Relaxed structures: P3221 SiO2(01-11) on Pnnm FeSe2(010)

2 cells of SiO2(01-11) on 4 of FeSe2(010), with [11-2-3] along [001]; the film is strained by +4.5% and −2.2% in the plane and −1.0% along its normal. The learned potential PET-MAD placed the film on the substrate, for up to three pairs of terminations. DFT then relaxed up to 6 Å on each side of the interface, with the rest of the substrate held and the rest of the film rigid, and the same atoms of each slab alone.

The interface (32 Fe, 72 O, 64 Se and 36 Si atoms), relaxed in r2SCAN+rVV10:
204
Lattice="-7.1433 0 0 -3.5716 -9.5407 0 0 0 56" pbc="T T F"
Se -7.144 -5.796 7.083
Se -3.573 -5.796 7.083
Se -7.144 -1.026 7.083
Se -3.573 -1.026 7.083
Fe -8.931 -7.063 7.984
Fe -5.359 -7.063 7.984
Fe -5.359 -2.292 7.984
Fe -1.788 -2.292 7.984
Se -7.145 -8.521 8.56
Se -3.573 -8.521 8.56
Se -7.145 -3.75 8.56
Se -3.573 -3.75 8.56
Se -8.931 -6.125 9.993
Se -5.359 -6.125 9.993
Se -5.359 -1.355 9.993
Se -1.788 -1.355 9.993
Fe -7.145 -4.777 10.746
Fe -3.573 -4.777 10.746
Fe -7.145 -0.006 10.746
Fe -3.573 -0.006 10.746
Se -8.931 -8.174 11.493
Se -5.359 -8.174 11.493
Se -5.359 -3.403 11.493
Se -1.788 -3.403 11.493
Se -7.143 -5.788 12.862
Se -3.572 -5.788 12.862
Se -7.143 -1.018 12.862
Se -3.572 -1.018 12.862
Fe -8.929 -7.156 13.613
Fe -5.357 -7.156 13.613
Fe -5.358 -2.385 13.613
Fe -1.786 -2.385 13.613
Se -7.143 -8.523 14.363
Se -3.572 -8.523 14.363
Se -7.143 -3.752 14.363
Se -3.572 -3.752 14.363
Se -8.929 -6.137 15.735
Se -5.357 -6.137 15.735
Se -5.358 -1.367 15.735
Se -1.786 -1.367 15.735
Fe -7.143 -4.77 16.485
Fe -3.572 -4.77 16.485
Fe -3.572 0 16.485
Fe 0 0 16.485
Se -8.929 -8.174 17.235
Se -5.357 -8.174 17.235
Se -5.358 -3.403 17.235
Se -1.786 -3.403 17.235
Se -7.143 -5.788 18.607
Se -3.572 -5.788 18.607
Se -7.143 -1.018 18.607
Se -3.572 -1.018 18.607
Fe -8.929 -7.156 19.357
Fe -5.357 -7.156 19.357
Fe -5.358 -2.385 19.357
Fe -1.786 -2.385 19.357
Se -7.143 -8.523 20.108
Se -3.572 -8.523 20.108
Se -7.143 -3.752 20.108
Se -3.572 -3.752 20.108
Se -8.929 -6.137 21.48
Se -5.357 -6.137 21.48
Se -5.358 -1.367 21.48
Se -1.786 -1.367 21.48
Fe -7.143 -4.77 22.23
Fe -3.572 -4.77 22.23
Fe -3.572 0 22.23
Fe 0 0 22.23
Se -8.929 -8.174 22.98
Se -5.357 -8.174 22.98
Se -5.358 -3.403 22.98
Se -1.786 -3.403 22.98
Se -3.556 -5.79 24.33
Se -7.155 -1.019 24.342
Se -7.151 -5.775 24.359
Se -3.572 -0.999 24.358
Fe -8.913 -7.157 25.09
Fe -5.361 -7.142 25.133
Fe -5.363 -2.374 25.072
Fe -1.795 -2.372 25.146
Se -3.567 -8.508 25.817
Se -3.571 -3.72 25.788
Se -7.143 -8.504 25.9
Se -7.16 -3.741 25.899
Se -5.31 -6.006 27.153
Se -5.356 -1.34 27.197
Se -8.894 -6.151 27.25
Se -1.842 -1.288 27.275
Fe -3.59 -9.517 27.82
Fe -3.581 -4.718 27.769
Fe -6.999 -4.766 28.034
Fe -7.195 -9.489 28.052
Se -9.057 -8.136 28.638
Se -5.28 -3.275 28.602
Se -5.289 -8.245 28.818
Se -1.868 -3.588 28.854
O -6.428 -5.383 29.887
O -3.894 -0.54 29.962
Si -4.671 -8.761 31.015
Si -2.741 -4.004 31.009
O -0.413 -0.697 31.066
Si -5.936 -4.561 31.16
O -4.317 -4.172 31.217
O -6.696 -3.128 31.238
O -8.254 -7.874 31.321
Si -7.498 -9.31 31.357
O -2.071 -5.431 31.36
O -3.719 -7.559 31.491
O -2.108 -2.738 31.797
O -6.005 -8.854 31.89
Si -9.409 -6.949 31.891
Si -7.735 -2.115 31.875
O -6.222 -5.316 32.579
O -4.569 -0.578 32.627
O -7.408 -1.971 33.438
O -9.308 -6.928 33.497
Si -6.119 -5.384 34.182
Si -4.325 -0.642 34.225
O -4.476 -9.213 34.447
O -2.805 -4.528 34.39
O -5.395 -6.78 34.564
O -3.587 -2.045 34.552
Si -9.114 -5.874 34.688
Si -7.272 -1.049 34.736
O -7.054 -8.913 34.788
O -5.326 -4.106 34.808
O -7.579 -5.422 34.88
O -5.732 -0.671 35.026
Si -5.598 -8.279 35.112
Si -3.84 -3.531 35.117
O -2.541 -6.627 35.995
O -0.755 -1.857 35.995
O -5.336 -8.278 36.718
O -3.55 -3.508 36.718
Si -9.442 -6.812 37.584
Si -7.656 -2.042 37.584
O -6.084 -5.963 37.689
O -4.299 -1.192 37.689
O -8.707 -8.235 37.844
O -6.921 -3.465 37.844
Si -5.246 -7.306 38.001
Si -3.46 -2.536 38.001
O -8.611 -5.547 38.153
O -6.825 -0.776 38.153
O -3.729 -6.861 38.322
O -1.943 -2.09 38.322
Si -7.121 -4.966 38.415
Si -5.336 -0.196 38.415
O -5.814 -8.104 39.282
O -4.028 -3.334 39.282
O -6.823 -4.984 40.005
O -5.037 -0.214 40.005
Si -5.572 -8.29 40.871
Si -3.786 -3.519 40.871
O -9.357 -7.44 40.976
O -7.572 -2.669 40.976
O -3.051 -4.941 41.131
O -1.265 -0.171 41.131
Si -8.519 -8.783 41.289
Si -6.733 -4.013 41.289
O -4.741 -7.024 41.44
O -2.955 -2.253 41.44
O -7.002 -8.338 41.61
O -5.216 -3.567 41.61
Si -3.251 -6.443 41.702
Si -1.465 -1.672 41.702
O -7.301 -4.811 42.569
O -5.515 -0.041 42.569
O -2.953 -6.461 43.292
O -1.167 -1.691 43.292
O -5.401 -8.849 44.11
Si -7.035 -5.055 44.137
O -3.616 -4.079 44.11
Si -5.249 -0.284 44.137
O -6.436 -6.516 44.292
O -4.651 -1.745 44.292
Si -2.951 -5.469 44.543
Si -1.166 -0.699 44.543
O -7.963 -8.619 44.737
O -6.177 -3.849 44.737
Si -6.476 -7.98 44.972
Si -4.691 -3.209 44.972
O -8.494 -5.077 45.084
O -6.708 -0.307 45.084
O -3.726 -6.185 45.723
O -1.941 -1.414 45.723
O -6.056 -8.011 46.497
O -4.27 -3.24 46.497
O -6.78 -5.614 47.049
Si -8.144 -4.843 46.973
O -4.995 -0.844 47.049
Si -6.358 -0.073 46.973
O -9.824 -8.051 47.141
O -8.038 -3.28 47.141
Si -3.382 -6.596 47.276
Si -1.597 -1.825 47.276
O -2.264 -5.497 47.683
O -0.478 -0.727 47.683
Si -6.24 -7.011 47.844
Si -4.454 -2.241 47.844
O -4.675 -6.605 48.18
O -2.889 -1.834 48.18
O -7.164 -7.538 48.947
O -5.378 -2.768 48.947

The strained slab of P3221 SiO2(01-11) alone (72 O and 36 Si atoms), relaxed in r2SCAN+rVV10:
108
Lattice="-7.1433 0 0 -3.5716 -9.5407 0 0 0 32" pbc="T T F"
O -6.191 -9.084 6.823
O -5.42 -5.458 6.753
O -6.768 -3.129 7.513
O -3.68 -7.668 7.632
O -8.231 -7.563 7.617
Si -4.85 -8.761 7.758
Si -5.817 -4.452 7.826
O -0.521 -0.638 7.882
O -2.43 -5.293 7.965
Si -7.186 -8.681 8.073
Si -9.556 -6.891 8.216
Si -7.671 -2.165 8.39
O -2.062 -2.728 8.484
O -4.513 -3.677 8.617
Si -2.981 -3.995 8.703
O -5.867 -8.238 8.971
O -4.389 -0.252 9.015
O -6.557 -5.108 9.18
O -9.411 -6.955 9.861
O -7.195 -2.099 9.939
O -2.879 -4.474 10.571
Si -4.299 -0.537 10.62
Si -6.229 -5.324 10.714
O -4.456 -9.224 10.87
O -3.643 -2.017 10.893
O -5.423 -6.684 11.071
Si -9.159 -5.915 11.052
Si -7.221 -1.046 11.146
O -7.047 -8.884 11.319
O -7.694 -5.389 11.422
O -5.379 -4.097 11.378
O -5.702 -0.58 11.414
Si -5.572 -8.241 11.501
Si -3.923 -3.461 11.536
O -2.54 -6.603 12.388
O -0.754 -1.833 12.388
O -5.334 -8.254 13.111
O -3.549 -3.483 13.111
Si -9.441 -6.789 13.977
Si -7.655 -2.018 13.977
O -6.083 -5.939 14.082
O -4.297 -1.168 14.082
O -8.706 -8.211 14.237
O -6.92 -3.441 14.237
Si -5.244 -7.282 14.395
Si -3.458 -2.512 14.395
O -8.61 -5.523 14.546
O -6.824 -0.752 14.546
O -3.727 -6.837 14.716
O -1.941 -2.066 14.716
Si -7.12 -4.942 14.809
Si -5.334 -0.172 14.809
O -5.812 -8.08 15.675
O -4.027 -3.31 15.675
O -6.821 -4.96 16.398
O -5.036 -0.19 16.398
Si -5.57 -8.265 17.264
Si -3.784 -3.495 17.264
O -9.356 -7.415 17.369
O -7.57 -2.645 17.369
O -3.05 -4.918 17.524
O -1.264 -0.147 17.524
Si -8.517 -8.759 17.682
Si -6.731 -3.989 17.682
O -4.739 -7 17.833
O -2.953 -2.229 17.833
O -7 -8.314 18.003
O -5.214 -3.543 18.003
Si -3.249 -6.419 18.096
Si -1.464 -1.648 18.096
O -7.3 -4.787 18.962
O -5.514 -0.017 18.962
O -2.951 -6.437 19.686
O -1.165 -1.667 19.686
O -5.4 -8.825 20.503
Si -7.033 -5.031 20.53
O -3.614 -4.055 20.503
Si -5.247 -0.26 20.53
O -6.435 -6.492 20.685
O -4.649 -1.721 20.685
Si -2.95 -5.445 20.936
Si -1.164 -0.675 20.936
O -7.961 -8.595 21.13
O -6.175 -3.825 21.13
Si -6.475 -7.956 21.366
Si -4.689 -3.186 21.366
O -8.492 -5.053 21.477
O -6.707 -0.283 21.477
O -3.725 -6.161 22.116
O -1.939 -1.39 22.116
O -6.054 -7.987 22.89
O -4.268 -3.216 22.89
O -6.779 -5.59 23.442
Si -8.142 -4.819 23.367
O -4.993 -0.82 23.442
Si -6.356 -0.049 23.367
O -9.822 -8.027 23.535
O -8.036 -3.256 23.535
Si -3.381 -6.572 23.669
Si -1.595 -1.801 23.669
O -2.262 -5.473 24.076
O -0.476 -0.703 24.076
Si -6.238 -6.987 24.237
Si -4.453 -2.217 24.237
O -4.673 -6.581 24.573
O -2.888 -1.81 24.573
O -7.162 -7.514 25.34
O -5.376 -2.744 25.34
